Relaxed structures from a DFT study of As on Ge's site at the 90° Shockley partial in Ge (Fd-3m)

They can include metastable forms and reference structures, such as a clean host or a free molecule. Learned potentials proposed many of the starting structures, and made any amorphous part.

The defect in the dipole's cell (AsGe575, charge +1), relaxed in r2SCAN:
576
Lattice="19.6782 -19.7375 0.0104 21.9969 19.7375 -0.0297 0 0 16.0607" pbc="T T T"
Ge 20.508 -16.853 0.015
Ge 22.789 -16.016 0.012
Ge 15.735 -13.566 0.011
Ge 22.696 -13.559 0.009
Ge 18.054 -12.738 0.013
Ge 24.975 -12.693 0.006
Ge 11.009 -10.297 0.015
Ge 18.021 -10.27 0.009
Ge 24.947 -10.251 0.003
Ge 20.344 -9.451 0.007
Ge 20.374 -6.988 0.007
Ge 27.265 -6.995 -0.006
Ge 15.732 -6.16 0.001
Ge 22.699 -6.163 0.002
Ge 29.573 -6.197 0.013
Ge 8.613 -6.145 0.008
Ge 29.6 -3.753 0.026
Ge 15.834 -3.69 0.001
Ge 22.804 -3.702 0.003
Ge 3.831 -2.876 0.019
Ge 18.207 -2.88 0
Ge 25.136 -2.876 -0.007
Ge 18.521 -0.427 0.008
Ge 1.132 0.418 0.03
Ge 35.524 2.815 0.009
Ge 7.673 2.917 -0.006
Ge 21.151 2.87 -0.001
Ge 14.357 3.018 0.014
Ge 30.616 3.587 0.038
Ge 23.498 3.702 -0.002
Ge 37.829 3.703 -0.004
Ge 16.66 3.762 0.001
Ge 30.649 6.09 0.013
Ge 16.721 6.198 0.004
Ge 23.609 6.163 -0.003
Ge 32.999 6.934 -0.012
Ge 19.026 7.003 -0.004
Ge 25.95 6.974 -0.001
Ge 25.983 9.443 -0.004
Ge 19.049 9.451 -0.002
Ge 14.458 10.242 0.02
Ge 21.353 10.278 -0.009
Ge 28.316 10.259 0.008
Ge 14.428 12.675 0.046
Ge 21.32 12.735 -0.013
Ge 28.291 12.738 -0.006
Ge 16.714 13.488 -0.006
Ge 23.623 13.563 -0.012
Ge 23.526 16.023 -0.015
Ge 18.912 16.847 -0.006
Ge 31.916 -2.985 0.134
Ge 3.497 -0.413 0.081
Ge 7.951 0.449 0.07
Ge 13.925 0.64 0.273
Ge 32.454 -0.648 0.674
Ge 11.605 0.647 1.302
Ge 34.768 -0.595 1.726
Ge 11.042 2.999 1.839
Ge 12.199 -6.084 1.942
Ge 12.234 -3.578 1.873
Ge 24.338 0.408 1.935
Ge 8.719 7.069 1.936
Ge 17.052 -16.847 2.023
Ge 19.346 -16.011 2.024
Ge 19.237 -13.555 2.018
Ge 26.126 -13.525 1.998
Ge 14.506 -12.796 2.018
Ge 21.54 -12.73 2.014
Ge 14.503 -10.298 2.01
Ge 21.503 -10.273 2.011
Ge 28.379 -10.245 1.981
Ge 16.841 -9.464 2.019
Ge 30.695 -9.492 2
Ge 9.839 -9.438 2.024
Ge 23.807 -9.438 2.011
Ge 30.682 -7.069 2.008
Ge 16.875 -6.984 2.021
Ge 23.833 -6.987 2.01
Ge 9.845 -6.928 2.011
Ge 19.221 -6.17 2.016
Ge 26.143 -6.169 2.002
Ge 5.035 -3.689 2.033
Ge 19.327 -3.703 2.019
Ge 26.232 -3.716 2.004
As 35.218 -3.024 2.004
Ge 21.676 -2.875 2.008
Ge 28.544 -2.908 2.039
Ge 7.356 -2.827 2.042
Ge 14.679 -2.818 1.986
Ge 21.966 -0.42 1.988
Ge 28.802 -0.446 1.957
Ge 17.492 0.422 2.037
Ge 39.378 0.428 1.987
Ge 4.266 2.888 2.014
Ge 17.718 2.879 2.013
Ge 24.656 2.86 1.993
Ge 34.169 3.532 2
Ge 27.05 3.647 1.988
Ge 20.039 3.704 2.009
Ge 6.511 3.77 1.979
Ge 13.271 3.895 1.996
Ge 27.128 6.128 1.995
Ge 34.161 6.055 1.992
Ge 20.146 6.161 2.005
Ge 13.298 6.3 2.009
Ge 29.49 6.921 2.037
Ge 15.608 7.028 2.012
Ge 22.465 6.993 2.003
Ge 29.508 9.426 2.013
Ge 15.611 9.455 2.024
Ge 22.501 9.454 2.003
Ge 17.905 10.269 2.006
Ge 24.822 10.278 2.001
Ge 17.877 12.713 2.005
Ge 24.798 12.745 1.999
Ge 20.161 13.548 1.999
Ge 27.117 13.58 2.001
Ge 20.064 15.996 1.991
Ge 22.338 16.849 1.991
Ge 22.024 19.311 2.002
Ge 32.986 -6.3 2.102
Ge 15.178 -0.386 2.083
Ge 4.672 0.436 2.087
Ge 31.708 2.767 2.113
Ge 32.914 -3.869 2.161
Ge 7.086 -0.356 2.195
Ge 31.094 0.362 2.421
Ge 11.741 -0.358 3.606
Ge 35.779 0.345 3.845
Ge 11.131 -2.767 3.909
Ge 38.189 -0.433 3.935
Ge 27.662 0.385 3.937
Ge 9.887 3.852 3.86
Ge 9.871 6.275 3.92
Ge 20.516 -16.848 4.031
Ge 22.795 -16.008 4.031
Ge 15.727 -13.584 4.021
Ge 22.692 -13.558 4.022
Ge 18.049 -12.751 4.023
Ge 24.98 -12.727 4.015
Ge 11.007 -10.304 4.027
Ge 18.022 -10.284 4.021
Ge 24.939 -10.283 4.014
Ge 20.344 -9.461 4.019
Ge 27.233 -9.466 3.996
Ge 13.335 -9.429 4.008
Ge 20.376 -6.999 4.018
Ge 27.233 -7.038 4.007
Ge 13.352 -6.924 3.985
Ge 29.544 -6.307 4.013
Ge 22.696 -6.166 4.016
Ge 8.683 -6.057 4.03
Ge 15.714 -6.131 4.026
Ge 29.576 -3.901 4.015
Ge 22.801 -3.709 4.012
Ge 15.789 -3.649 4.033
Ge 8.671 -3.535 4.022
Ge 3.801 -2.887 4.03
Ge 18.184 -2.864 4.028
Ge 25.123 -2.883 4.007
Ge 3.479 -0.423 4.036
Ge 25.348 -0.426 3.982
Ge 1.153 0.427 4.011
Ge 20.873 0.416 4.032
Ge 28.16 2.816 4.035
Ge 35.487 2.822 3.975
Ge 14.293 2.906 3.98
Ge 21.164 2.871 4.012
Ge 7.621 3.016 4.013
Ge 16.605 3.708 4.016
Ge 23.513 3.699 4.001
Ge 37.812 3.684 3.99
Ge 16.698 6.162 4.019
Ge 23.622 6.166 4.005
Ge 32.998 6.923 4.011
Ge 19.008 6.98 4.011
Ge 25.966 6.98 4
Ge 12.159 7.067 4.013
Ge 19.039 9.431 4.011
Ge 12.149 9.486 4.021
Ge 26.003 9.459 4.003
Ge 14.464 10.231 4.04
Ge 21.342 10.266 4.011
Ge 28.341 10.294 4.012
Ge 21.311 12.723 4.009
Ge 28.339 12.791 4.004
Ge 16.714 13.498 4.014
Ge 23.612 13.552 4.004
Ge 23.505 16.009 3.999
Ge 18.911 16.857 3.985
Ge 36.351 -3.791 4.082
Ge 18.501 -0.411 4.085
Ge 14.035 0.444 4.062
Ge 30.604 3.577 4.15
Ge 30.644 6.082 4.08
Ge 14.444 12.653 4.086
Ge 31.803 -2.988 4.202
Ge 8.05 0.627 4.299
Ge 31.232 -0.636 4.726
Ge 10.36 0.638 5.34
Ge 28.911 -0.643 5.749
Ge 39.356 0.414 5.947
Ge 10.921 2.98 5.869
Ge 17.02 -16.861 6.033
Ge 19.323 -16.027 6.036
Ge 19.225 -13.567 6.034
Ge 26.122 -13.511 6.038
Ge 14.555 -12.741 6.028
Ge 21.53 -12.742 6.032
Ge 14.528 -10.262 6.013
Ge 21.493 -10.285 6.03
Ge 28.382 -10.261 6
Ge 23.796 -9.458 6.021
Ge 30.682 -9.466 6.037
Ge 9.838 -9.445 6.036
Ge 16.861 -9.447 6.025
Ge 16.892 -6.978 6.022
Ge 23.816 -7.01 6.023
Ge 30.674 -7.045 6.046
Ge 9.844 -6.939 6.033
Ge 19.233 -6.167 6.024
Ge 26.122 -6.205 6.016
Ge 12.193 -6.092 6.009
Ge 26.186 -3.769 6.016
Ge 5.016 -3.711 6.027
Ge 19.343 -3.706 6.022
Ge 12.221 -3.589 5.984
Ge 28.491 -3.023 6.002
Ge 21.69 -2.873 6.021
Ge 35.15 -2.908 6.04
Ge 7.318 -2.824 6.019
Ge 21.985 -0.421 6.032
Ge 34.885 -0.443 5.961
Ge 24.32 0.423 6.013
Ge 4.271 2.899 6.028
Ge 17.705 2.872 6.027
Ge 24.633 2.876 6.02
Ge 13.232 3.74 5.996
Ge 20.036 3.697 6.018
Ge 27.005 3.687 6.02
Ge 34.315 3.663 6.025
Ge 6.521 3.792 6.042
Ge 34.233 6.141 6.012
Ge 13.266 6.186 6.005
Ge 20.143 6.158 6.019
Ge 27.11 6.156 6.02
Ge 8.732 7.044 5.955
Ge 15.573 6.985 6.027
Ge 22.467 6.982 6.014
Ge 15.593 9.424 6.046
Ge 22.5 9.444 6.015
Ge 29.498 9.451 6.029
Ge 17.893 10.246 6.015
Ge 24.822 10.264 6.013
Ge 17.872 12.693 6.021
Ge 24.791 12.731 6.009
Ge 20.152 13.554 6.012
Ge 27.109 13.56 6.01
Ge 20.052 16.01 6.01
Ge 22.336 16.853 6.003
Ge 22.042 19.32 5.981
Ge 32.973 -6.275 6.094
Ge 14.634 -2.816 6.067
Ge 6.804 -0.386 6.128
Ge 4.502 0.432 6.067
Ge 17.321 0.427 6.094
Ge 31.989 2.808 6.139
Ge 29.464 6.963 6.053
Ge 32.947 -3.855 6.153
Ge 14.894 -0.348 6.202
Ge 32.608 0.397 6.441
Ge 10.229 -0.391 7.619
Ge 10.851 -2.804 7.915
Ge 27.945 0.347 7.852
Ge 36.044 0.386 7.929
Ge 9.889 3.84 7.91
Ge 20.506 -16.854 8.045
Ge 22.787 -16.017 8.043
Ge 15.738 -13.562 8.042
Ge 22.695 -13.559 8.039
Ge 18.056 -12.735 8.044
Ge 24.974 -12.694 8.036
Ge 11.01 -10.297 8.045
Ge 18.023 -10.268 8.039
Ge 24.946 -10.251 8.033
Ge 13.346 -9.455 8.024
Ge 20.345 -9.449 8.037
Ge 27.248 -9.435 8.007
Ge 13.378 -6.966 8
Ge 20.375 -6.987 8.037
Ge 27.266 -6.995 8.024
Ge 15.733 -6.16 8.032
Ge 22.7 -6.163 8.032
Ge 29.573 -6.193 8.047
Ge 8.613 -6.145 8.039
Ge 36.329 -3.8 8.011
Ge 8.528 -3.669 8.027
Ge 15.835 -3.69 8.032
Ge 22.807 -3.701 8.032
Ge 3.826 -2.877 8.048
Ge 18.208 -2.879 8.031
Ge 25.14 -2.877 8.022
Ge 18.522 -0.427 8.038
Ge 25.52 -0.432 7.957
Ge 38.345 -0.434 7.987
Ge 20.856 0.418 8.018
Ge 28.207 2.814 7.985
Ge 35.527 2.824 8.035
Ge 7.672 2.916 8.024
Ge 21.151 2.871 8.03
Ge 14.357 3.018 8.045
Ge 23.498 3.702 8.029
Ge 37.829 3.709 8.026
Ge 16.66 3.763 8.031
Ge 30.65 6.09 8.044
Ge 16.72 6.199 8.035
Ge 23.609 6.163 8.028
Ge 9.864 6.261 7.964
Ge 32.999 6.934 8.018
Ge 12.163 7.033 8.007
Ge 19.024 7.007 8.026
Ge 25.951 6.974 8.03
Ge 25.983 9.443 8.027
Ge 12.157 9.454 8.016
Ge 19.046 9.456 8.029
Ge 21.351 10.28 8.021
Ge 28.316 10.259 8.039
Ge 21.317 12.737 8.022
Ge 28.29 12.738 8.025
Ge 16.717 13.504 8.017
Ge 23.62 13.564 8.018
Ge 23.519 16.024 8.014
Ge 18.897 16.838 8.016
Ge 29.607 -3.748 8.055
Ge 3.495 -0.414 8.111
Ge 1.13 0.417 8.062
Ge 7.95 0.449 8.101
Ge 30.618 3.588 8.071
Ge 14.456 10.249 8.053
Ge 14.432 12.681 8.09
Ge 31.914 -2.981 8.188
Ge 13.925 0.64 8.303
Ge 32.482 -0.641 8.715
Ge 11.605 0.647 9.333
Ge 34.792 -0.628 9.753
Ge 12.234 -3.579 9.904
Ge 11.042 2.999 9.87
Ge 19.237 -13.556 10.048
Ge 26.124 -13.528 10.028
Ge 14.506 -12.794 10.048
Ge 21.539 -12.731 10.045
Ge 14.503 -10.297 10.04
Ge 21.503 -10.274 10.041
Ge 28.374 -10.251 10.011
Ge 16.842 -9.463 10.049
Ge 30.688 -9.498 10.03
Ge 23.806 -9.439 10.042
Ge 30.68 -7.08 10.037
Ge 23.833 -6.987 10.04
Ge 9.845 -6.928 10.041
Ge 19.222 -6.17 10.047
Ge 26.143 -6.169 10.032
Ge 12.199 -6.084 9.972
Ge 19.329 -3.703 10.049
Ge 26.234 -3.716 10.034
Ge 35.216 -3.017 10.038
Ge 21.679 -2.875 10.038
Ge 14.679 -2.817 10.016
Ge 21.967 -0.42 10.019
Ge 28.806 -0.449 9.99
Ge 24.34 0.407 9.966
Ge 39.371 0.422 10.017
Ge 4.264 2.886 10.044
Ge 17.718 2.88 10.044
Ge 24.657 2.86 10.023
Ge 34.172 3.533 10.03
Ge 27.051 3.646 10.018
Ge 20.039 3.707 10.039
Ge 6.509 3.768 10.009
Ge 13.271 3.896 10.026
Ge 27.128 6.128 10.026
Ge 34.162 6.055 10.022
Ge 20.144 6.165 10.035
Ge 13.298 6.3 10.039
Ge 15.607 7.031 10.043
Ge 22.465 6.994 10.033
Ge 8.715 7.065 9.966
Ge 29.508 9.426 10.044
Ge 22.499 9.456 10.033
Ge 17.902 10.279 10.037
Ge 24.821 10.279 10.031
Ge 17.867 12.722 10.037
Ge 24.795 12.746 10.029
Ge 20.153 13.554 10.03
Ge 27.115 13.58 10.032
Ge 20.054 16.004 10.021
Ge 22.331 16.848 10.022
Ge 22.018 19.31 10.032
Ge 17.049 -16.851 10.052
Ge 19.343 -16.013 10.054
Ge 9.84 -9.439 10.055
Ge 16.876 -6.983 10.051
Ge 32.966 -6.284 10.132
Ge 5.03 -3.689 10.063
Ge 28.545 -2.91 10.07
Ge 7.353 -2.828 10.072
Ge 15.178 -0.386 10.114
Ge 4.67 0.434 10.117
Ge 17.492 0.423 10.067
Ge 31.712 2.765 10.144
Ge 29.49 6.921 10.068
Ge 15.611 9.457 10.054
Ge 32.954 -3.861 10.19
Ge 7.084 -0.356 10.226
Ge 31.098 0.359 10.446
Ge 11.741 -0.358 11.636
Ge 11.131 -2.767 11.938
Ge 35.763 0.357 11.852
Ge 9.887 3.852 11.89
Ge 9.871 6.275 11.95
Ge 24.978 -12.728 12.046
Ge 24.938 -10.285 12.044
Ge 20.344 -9.46 12.049
Ge 27.23 -9.467 12.026
Ge 13.336 -9.43 12.039
Ge 20.377 -6.998 12.048
Ge 27.231 -7.04 12.038
Ge 13.352 -6.924 12.015
Ge 29.54 -6.309 12.04
Ge 22.697 -6.166 12.046
Ge 22.802 -3.709 12.043
Ge 25.124 -2.883 12.038
Ge 25.349 -0.427 12.013
Ge 38.175 -0.436 11.964
Ge 1.151 0.426 12.04
Ge 27.662 0.384 11.967
Ge 35.489 2.827 12.009
Ge 14.293 2.906 12.01
Ge 21.164 2.872 12.042
Ge 7.621 3.015 12.043
Ge 16.605 3.709 12.047
Ge 23.513 3.699 12.031
Ge 37.812 3.687 12.019
Ge 16.698 6.162 12.048
Ge 23.621 6.166 12.034
Ge 32.999 6.921 12.042
Ge 19.006 6.984 12.042
Ge 25.966 6.98 12.03
Ge 12.159 7.068 12.043
Ge 19.036 9.437 12.041
Ge 12.151 9.487 12.049
Ge 26.002 9.46 12.033
Ge 21.339 10.269 12.041
Ge 28.341 10.294 12.042
Ge 21.307 12.726 12.037
Ge 28.338 12.791 12.034
Ge 23.609 13.553 12.035
Ge 23.5 16.01 12.03
Ge 18.902 16.851 12.026
Ge 20.514 -16.85 12.061
Ge 22.793 -16.009 12.061
Ge 15.729 -13.582 12.05
Ge 22.691 -13.559 12.053
Ge 18.05 -12.75 12.053
Ge 11.008 -10.305 12.058
Ge 18.023 -10.283 12.051
Ge 8.683 -6.057 12.06
Ge 15.714 -6.131 12.056
Ge 29.568 -3.904 12.052
Ge 36.339 -3.775 12.072
Ge 15.79 -3.649 12.063
Ge 8.67 -3.535 12.052
Ge 3.797 -2.887 12.062
Ge 18.185 -2.864 12.058
Ge 3.476 -0.423 12.066
Ge 18.501 -0.411 12.115
Ge 14.035 0.444 12.092
Ge 20.874 0.416 12.061
Ge 28.161 2.814 12.065
Ge 30.644 6.081 12.111
Ge 14.464 10.239 12.069
Ge 14.448 12.66 12.101
Ge 16.715 13.521 12.053
Ge 31.794 -3.002 12.205
Ge 30.605 3.575 12.178
Ge 8.05 0.627 12.329
Ge 31.234 -0.651 12.748
Ge 10.36 0.638 13.37
Ge 28.915 -0.642 13.778
Ge 10.921 2.98 13.899
Ge 14.528 -10.263 14.044
Ge 28.382 -10.261 14.029
Ge 26.121 -6.205 14.046
Ge 12.193 -6.092 14.039
Ge 12.221 -3.589 14.014
Ge 28.486 -3.021 14.033
Ge 35.15 -2.909 14.047
Ge 7.318 -2.824 14.049
Ge 34.889 -0.443 13.975
Ge 24.318 0.423 14.042
Ge 39.354 0.413 13.967
Ge 13.231 3.74 14.027
Ge 20.036 3.697 14.047
Ge 27.005 3.687 14.049
Ge 34.233 6.139 14.045
Ge 13.266 6.186 14.034
Ge 20.143 6.158 14.048
Ge 27.109 6.157 14.05
Ge 8.732 7.044 13.985
Ge 22.467 6.982 14.044
Ge 22.5 9.444 14.044
Ge 24.822 10.264 14.043
Ge 17.871 12.694 14.044
Ge 24.791 12.731 14.038
Ge 20.151 13.554 14.044
Ge 27.109 13.561 14.04
Ge 20.054 16.011 14.036
Ge 22.337 16.853 14.041
Ge 22.041 19.32 14.012
Ge 17.02 -16.861 14.062
Ge 19.324 -16.027 14.067
Ge 19.225 -13.567 14.064
Ge 26.122 -13.511 14.068
Ge 14.554 -12.742 14.057
Ge 21.53 -12.742 14.062
Ge 21.492 -10.285 14.06
Ge 23.796 -9.458 14.052
Ge 30.682 -9.466 14.065
Ge 9.838 -9.445 14.066
Ge 16.861 -9.448 14.055
Ge 16.891 -6.978 14.052
Ge 23.815 -7.01 14.054
Ge 30.673 -7.046 14.071
Ge 9.844 -6.939 14.063
Ge 32.972 -6.276 14.111
Ge 19.233 -6.168 14.054
Ge 26.182 -3.769 14.051
Ge 5.016 -3.711 14.056
Ge 19.342 -3.706 14.053
Ge 21.689 -2.874 14.051
Ge 14.634 -2.816 14.097
Ge 21.984 -0.421 14.063
Ge 4.502 0.433 14.097
Ge 17.321 0.427 14.124
Ge 4.271 2.899 14.057
Ge 17.704 2.872 14.057
Ge 24.633 2.876 14.05
Ge 34.314 3.66 14.056
Ge 6.521 3.792 14.072
Ge 15.573 6.984 14.057
Ge 29.464 6.963 14.082
Ge 15.594 9.424 14.071
Ge 29.498 9.451 14.059
Ge 17.893 10.248 14.052
Ge 32.946 -3.857 14.16
Ge 6.804 -0.385 14.158
Ge 14.894 -0.348 14.232
Ge 31.987 2.805 14.17
Ge 32.612 0.391 14.459
Ge 10.229 -0.391 15.649
Ge 10.852 -2.804 15.945
Ge 27.944 0.347 15.878
Ge 36.05 0.371 15.946
Ge 9.889 3.84 15.941
Ge 27.249 -9.435 16.037
Ge 13.378 -6.966 16.03
Ge 36.345 -3.807 16.002
Ge 25.518 -0.432 15.987
Ge 38.356 -0.428 16.018
Ge 20.855 0.418 16.048
Ge 28.205 2.814 16.015
Ge 9.864 6.262 15.994
Ge 12.163 7.033 16.037
Ge 12.156 9.454 16.044
Ge 13.346 -9.455 16.054
Ge 8.529 -3.669 16.057
